Relaxed structures: P4/mmm Sr2Nb5O9(001) on Fm-3m TaN(100)

5 cells of Sr2Nb5O9(001) on 9 of TaN(100), with [2-10] along [011]; the film is strained by +0.6% and +0.6% in the plane and −0.2% along its normal. The learned potential PET-MAD placed the film on the substrate, for up to three pairs of terminations. DFT then relaxed up to 6 Å on each side of the interface, with the rest of the substrate held and the rest of the film rigid, and the same atoms of each slab alone.

The interface (54 N, 25 Nb, 45 O, 10 Sr and 54 Ta atoms), relaxed in r2SCAN+rVV10:
188
Lattice="9.3095 0 0 0 9.3095 0 0 0 38.4" pbc="T T F"
N 2.826 3.003 7.408
N 5.929 3.003 7.408
N 9.032 3.003 7.408
N 2.826 6.106 7.408
N 5.929 6.106 7.408
N 9.032 6.106 7.408
N 2.826 9.209 7.408
N 5.929 9.209 7.408
N 9.032 9.209 7.408
Ta 1.272 1.448 7.77
Ta 4.376 1.448 7.77
Ta 7.479 1.448 7.77
Ta 1.272 4.551 7.77
Ta 4.376 4.551 7.77
Ta 7.479 4.551 7.77
Ta 1.272 7.654 7.77
Ta 4.376 7.654 7.77
Ta 7.479 7.654 7.77
Ta 2.865 3.025 9.695
Ta 5.969 3.025 9.695
Ta 9.072 3.025 9.695
Ta 2.865 6.128 9.695
Ta 5.969 6.128 9.695
Ta 9.072 6.128 9.695
Ta 2.865 9.231 9.695
Ta 5.969 9.231 9.695
Ta 9.072 9.231 9.695
N 1.314 1.476 9.946
N 4.418 1.476 9.946
N 7.521 1.476 9.946
N 1.314 4.58 9.946
N 4.418 4.58 9.946
N 7.521 4.58 9.946
N 1.314 7.683 9.946
N 4.418 7.683 9.946
N 7.521 7.683 9.946
N 2.802 3.011 11.95
N 5.905 3.011 11.95
N 9.009 3.011 11.95
N 2.802 6.114 11.95
N 5.905 6.114 11.95
N 9.009 6.114 11.95
N 2.802 9.217 11.95
N 5.905 9.217 11.95
N 9.009 9.217 11.95
Ta 1.259 1.462 12.161
Ta 4.362 1.462 12.161
Ta 7.465 1.462 12.161
Ta 1.259 4.565 12.161
Ta 4.362 4.565 12.161
Ta 7.465 4.565 12.161
Ta 1.259 7.668 12.161
Ta 4.362 7.668 12.161
Ta 7.465 7.668 12.161
Ta 3.08 0.179 14.124
Ta 6.178 0.19 14.125
Ta 9.284 0.185 14.111
Ta 3.082 3.297 14.123
Ta 6.185 3.292 14.131
Ta 9.259 3.301 14.129
Ta 3.081 6.373 14.126
Ta 6.19 6.386 14.125
Ta 9.282 6.386 14.123
N 1.513 1.739 14.416
N 4.62 1.732 14.441
N 7.716 1.737 14.439
N 1.511 4.821 14.44
N 1.515 7.933 14.417
N 4.632 7.926 14.425
N 7.729 7.929 14.434
N 4.637 4.829 14.451
N 7.714 4.833 14.498
N 9.191 0.141 16.348
N 2.977 0.099 16.395
N 6.123 0.082 16.378
N 3.076 3.214 16.396
N 2.971 6.343 16.358
N 9.267 6.297 16.425
N 9.228 3.194 16.453
N 6.108 3.266 16.491
N 6.14 6.38 16.471
Ta 1.51 1.632 16.634
Ta 7.65 1.723 16.645
Ta 1.452 4.73 16.649
Ta 7.689 7.814 16.64
Ta 1.407 7.865 16.628
Ta 4.512 7.93 16.64
Ta 4.548 1.623 16.668
Ta 4.63 4.84 16.665
Ta 7.716 4.806 16.767
Ta 9.298 0.177 18.444
Ta 6.289 0.266 18.472
Ta 2.916 3.398 18.495
Ta 3.105 6.343 18.458
Ta 3.159 0.185 18.743
Ta 0.052 3.442 18.729
Ta 9.122 6.555 18.727
Ta 6.285 3.055 18.771
Ta 5.949 6.19 18.774
N 1.514 1.731 18.878
N 4.605 1.76 18.916
N 1.5 5.03 18.941
N 1.544 7.935 18.869
N 4.691 7.931 18.88
N 7.593 7.98 18.878
N 7.936 1.704 18.956
N 4.547 4.632 18.953
N 7.667 4.84 19.023
O 3.104 0.177 20.906
O 6.535 2.581 21.017
O 0.622 3.66 21.025
O 5.473 5.992 21.011
O 8.874 7.068 21.013
Sr 0.37 1.237 21.343
Sr 4.113 2.843 21.341
Sr 1.982 6.789 21.336
Sr 5.741 8.418 21.338
Sr 7.708 4.829 21.498
O 7.71 0.173 22.641
O 3.054 4.824 22.639
Nb 3.06 0.167 22.919
O 4.94 1.046 22.903
O 2.175 2.05 22.886
Nb 6.778 2.032 22.934
Nb 1.196 3.895 22.929
Nb 4.915 5.757 22.93
O 3.932 7.596 22.884
Nb 8.641 7.623 22.925
O 1.177 8.603 22.873
O 8.611 2.913 23.169
O 5.8 3.922 23.163
O 0.313 5.731 23.162
O 6.804 6.74 23.162
O 3.051 0.166 24.844
O 1.344 3.847 24.846
O 4.761 5.804 24.845
O 8.693 7.774 24.843
O 6.73 1.881 24.85
Sr 0.264 1.109 25.134
Sr 3.995 2.965 25.134
Sr 7.716 4.824 25.105
Sr 2.12 6.687 25.135
Sr 5.853 8.546 25.135
O 7.711 0.171 26.778
O 4.918 1.101 26.78
O 2.125 2.033 26.778
O 8.641 2.963 26.78
O 5.849 3.895 26.778
O 3.056 4.825 26.78
O 0.263 5.756 26.778
O 6.779 6.687 26.78
O 3.987 7.618 26.778
O 1.194 8.549 26.78
Nb 3.057 0.171 26.932
Nb 6.781 2.033 26.932
Nb 1.195 3.895 26.932
Nb 4.919 5.757 26.932
Nb 8.643 7.619 26.932
O 0.263 1.101 28.847
O 3.986 2.963 28.847
O 7.71 4.825 28.847
O 2.125 6.687 28.847
O 5.848 8.549 28.847
Nb 7.715 0.167 28.966
Nb 4.919 1.103 28.968
Nb 2.129 2.028 28.966
Nb 8.643 2.965 28.968
Nb 5.853 3.89 28.966
Nb 3.057 4.827 28.968
Nb 0.267 5.752 28.966
Nb 6.781 6.689 28.968
Nb 3.991 7.614 28.966
Nb 1.195 8.551 28.968
Nb 3.059 0.178 30.902
Nb 6.783 2.04 30.902
Nb 1.197 3.902 30.902
Nb 4.921 5.764 30.902
Nb 8.645 7.626 30.902
O 7.711 0.175 31.021
O 4.916 1.105 31.02
O 2.125 2.037 31.021
O 8.64 2.967 31.02
O 5.849 3.899 31.021
O 3.054 4.829 31.02
O 0.264 5.76 31.021
O 6.778 6.69 31.02
O 3.987 7.622 31.021
O 1.192 8.552 31.02

The strained slab of P4/mmm Sr2Nb5O9(001) alone (25 Nb, 45 O and 10 Sr atoms), relaxed in r2SCAN+rVV10:
80
Lattice="9.3095 0 0 0 9.3095 0 0 0 24" pbc="T T F"
O 6.713 1.469 7.033
O 1.182 3.296 6.976
O 4.873 5.857 7.019
O 8.121 7.403 7.029
O 3.119 9.2 7.032
Sr 9.287 0.997 7.286
Sr 3.668 2.593 7.285
Sr 7.442 4.875 7.265
Sr 2.204 6.599 7.277
Sr 5.712 8.357 7.296
O 5.657 3.665 8.72
O 0.166 5.56 8.689
O 2.905 4.617 8.785
O 1.03 8.351 8.766
Nb 6.601 1.856 8.922
O 8.439 2.84 8.856
Nb 1.015 3.72 8.861
Nb 4.757 5.53 8.942
Nb 8.506 7.439 8.929
O 4.749 0.913 9.03
O 1.958 1.769 9.008
Nb 2.889 9.275 8.971
O 6.638 6.436 9.12
O 3.82 7.385 9.068
O 7.603 9.269 9.116
O 1.043 3.718 10.817
O 6.63 1.91 10.866
O 4.729 5.396 10.873
O 8.638 7.303 10.862
O 2.848 9.203 10.898
Sr 0.118 0.865 11.148
Sr 5.709 8.308 11.112
Sr 3.844 2.716 11.164
Sr 7.572 4.592 11.163
Sr 1.992 6.446 11.178
O 4.78 0.852 12.801
O 1.987 1.783 12.8
O 8.504 2.714 12.801
O 5.711 3.645 12.8
O 2.918 4.575 12.801
O 0.125 5.507 12.8
O 6.642 6.437 12.801
O 3.849 7.369 12.8
O 1.056 8.299 12.801
O 7.573 9.23 12.8
Nb 6.643 1.784 12.953
Nb 1.058 3.645 12.953
Nb 4.781 5.507 12.953
Nb 8.505 7.369 12.953
Nb 2.919 9.231 12.953
O 0.125 0.852 14.869
O 3.849 2.714 14.869
O 7.572 4.575 14.869
O 1.987 6.437 14.869
O 5.711 8.299 14.869
Nb 4.781 0.853 14.99
Nb 1.991 1.779 14.988
Nb 8.505 2.715 14.99
Nb 5.715 3.641 14.988
Nb 2.919 4.577 14.99
Nb 0.129 5.503 14.988
Nb 6.643 6.439 14.99
Nb 3.853 7.364 14.988
Nb 1.057 8.301 14.99
Nb 7.577 9.226 14.988
Nb 6.645 1.79 16.924
Nb 1.059 3.652 16.924
Nb 4.783 5.514 16.924
Nb 8.507 7.376 16.924
Nb 2.921 9.238 16.924
O 4.778 0.855 17.042
O 1.988 1.787 17.043
O 8.502 2.717 17.042
O 5.711 3.649 17.043
O 2.917 4.579 17.042
O 0.126 5.511 17.043
O 6.64 6.441 17.042
O 3.849 7.373 17.043
O 1.055 8.303 17.042
O 7.573 9.235 17.043

The strained slab of P4/mmm Sr2Nb5O9(001) alone (25 Nb, 45 O and 10 Sr atoms), relaxed in r2SCAN+rVV10:
80
Lattice="9.3095 0 0 0 9.3095 0 0 0 24" pbc="T T F"
O 0.405 0.23 7.001
O 6.922 1.161 7.001
O 4.129 2.092 7.001
O 1.337 3.023 7.001
O 7.853 3.954 7.001
O 5.06 4.884 7.001
O 2.267 5.815 7.001
O 8.784 6.747 7.001
O 5.991 7.678 7.001
O 3.199 8.609 7.001
Nb 2.267 1.161 7.098
Nb 5.991 3.023 7.098
Nb 0.406 4.885 7.098
Nb 4.129 6.747 7.098
Nb 7.853 8.608 7.098
Nb 0.407 0.231 9.044
Nb 6.921 1.162 9.044
Nb 4.13 2.092 9.044
Nb 1.336 3.023 9.044
Nb 7.853 3.954 9.044
Nb 5.06 4.885 9.044
Nb 2.268 5.816 9.044
Nb 8.784 6.747 9.044
Nb 5.991 7.678 9.044
Nb 3.198 8.609 9.044
O 5.06 0.23 9.133
O 8.784 2.092 9.134
O 3.198 3.954 9.133
O 6.922 5.816 9.134
O 1.336 7.678 9.134
Nb 2.266 1.16 11.059
Nb 5.99 3.021 11.059
Nb 0.404 4.883 11.059
Nb 4.128 6.745 11.059
Nb 7.851 8.607 11.059
O 0.403 0.229 11.215
O 6.923 1.161 11.215
O 4.127 2.091 11.215
O 1.337 3.023 11.215
O 7.851 3.953 11.215
O 5.061 4.885 11.215
O 2.265 5.815 11.215
O 8.785 6.747 11.215
O 5.989 7.677 11.215
O 3.199 8.608 11.215
Sr 5.071 0.238 12.904
Sr 8.794 2.1 12.904
Sr 3.209 3.962 12.904
Sr 6.933 5.824 12.904
Sr 1.347 7.686 12.904
O 2.254 1.151 13.137
O 5.978 3.013 13.137
O 0.392 4.875 13.137
O 4.116 6.737 13.137
O 7.84 8.598 13.137
O 0.398 0.231 15.09
Nb 2.268 1.163 15.089
O 6.927 1.163 15.089
O 4.122 2.092 15.09
O 1.341 3.025 15.089
Nb 5.992 3.025 15.089
O 7.846 3.954 15.09
Nb 0.406 4.886 15.089
O 5.065 4.886 15.089
O 2.26 5.816 15.09
Nb 4.13 6.748 15.089
O 8.789 6.748 15.089
O 5.984 7.678 15.09
O 3.203 8.61 15.089
Nb 7.854 8.61 15.089
Sr 5.075 0.241 16.676
Sr 8.799 2.103 16.676
Sr 3.213 3.965 16.676
Sr 6.937 5.827 16.676
Sr 1.351 7.689 16.676
O 2.241 1.137 17.03
O 5.965 2.999 17.03
O 0.379 4.861 17.03
O 4.103 6.723 17.03
O 7.827 8.585 17.03
